Relaxed surfaces of Lu2VS2N2 (I41/acd)

Miller indices refer to the conventional cell with roughly a = 5.4 Å, c = 28.5 Å. A slab's termination, or an adsorbate's site, needn't be the most stable one. Unless it was free, the lattice is the bulk crystal's, which may come from another functional.

A (112) slab (24 Lu, 24 N, 24 S and 12 V atoms, net moment 12 μB), relaxed in r2SCAN with the first 32 atoms held:
84
Lattice="7.6231 0 0 0 14.8678 0 0 0 26.2925" pbc="T T F"
Lu 2.859 0.14 11.304
Lu 6.67 0.14 11.304
Lu 0.953 7.574 11.304
Lu 4.764 7.574 11.304
N 1.324 1.763 11.735
N 4.393 1.763 11.735
N 3.23 9.197 11.735
N 6.299 9.197 11.735
Lu 2.859 3.386 12.165
Lu 6.67 3.386 12.165
Lu 0.953 10.82 12.165
Lu 4.764 10.82 12.165
S 2.859 6.286 12.934
S 6.67 6.286 12.934
S 0.953 13.72 12.934
S 4.764 13.72 12.934
N 6.67 1.369 13.218
N 0.953 8.803 13.218
V 0.953 1.274 13.577
V 4.764 1.274 13.577
V 2.859 8.708 13.577
V 6.67 8.708 13.577
N 2.859 1.179 13.935
N 4.764 8.613 13.935
S 0.953 3.696 14.219
S 4.764 3.696 14.219
S 2.859 11.13 14.219
S 6.67 11.13 14.219
Lu 0.953 6.597 14.988
Lu 4.764 6.597 14.988
Lu 2.859 14.03 14.988
Lu 6.67 14.03 14.988
Lu 6.636 1.672 7.993
Lu 0.988 9.106 7.993
N 5.053 3.234 8.088
N 2.57 10.668 8.088
N 0.679 3.193 8.153
N 6.944 10.627 8.153
Lu 2.97 4.065 8.492
Lu 4.653 11.499 8.492
Lu 6.669 4.565 8.905
Lu 0.954 11.999 8.905
S 6.726 7.309 9.115
S 0.897 14.742 9.115
S 2.772 7.327 9.151
S 4.851 14.761 9.151
N 2.875 2.341 9.687
N 4.748 9.775 9.687
V 4.673 2.235 9.938
V 1.055 2.33 9.882
V 2.951 9.669 9.938
V 6.568 9.764 9.882
N 6.668 2.224 10.174
N 0.955 9.657 10.174
S 1.005 4.707 10.718
S 4.692 4.742 10.683
S 6.618 12.141 10.718
S 2.931 12.176 10.683
N 0.553 0.792 15.51
N 5.182 0.777 15.476
N 2.441 8.211 15.476
N 7.07 8.226 15.51
Lu 6.657 2.583 15.916
Lu 0.967 10.017 15.916
Lu 2.864 2.483 15.973
Lu 4.759 9.917 15.973
S 2.923 5.262 16.512
S 4.7 12.696 16.512
S 6.631 5.349 16.599
S 0.992 12.783 16.599
N 2.903 0.373 16.962
N 4.72 7.807 16.962
V 0.926 0.343 17.142
V 4.791 0.429 17.14
V 6.697 7.776 17.142
V 2.832 7.863 17.14
N 1.036 7.349 17.724
N 6.587 14.783 17.724
S 4.827 2.587 17.838
S 2.796 10.021 17.838
S 0.917 2.615 17.942
S 6.706 10.049 17.942
Lu 1.024 5.26 18.092
Lu 6.599 12.694 18.092
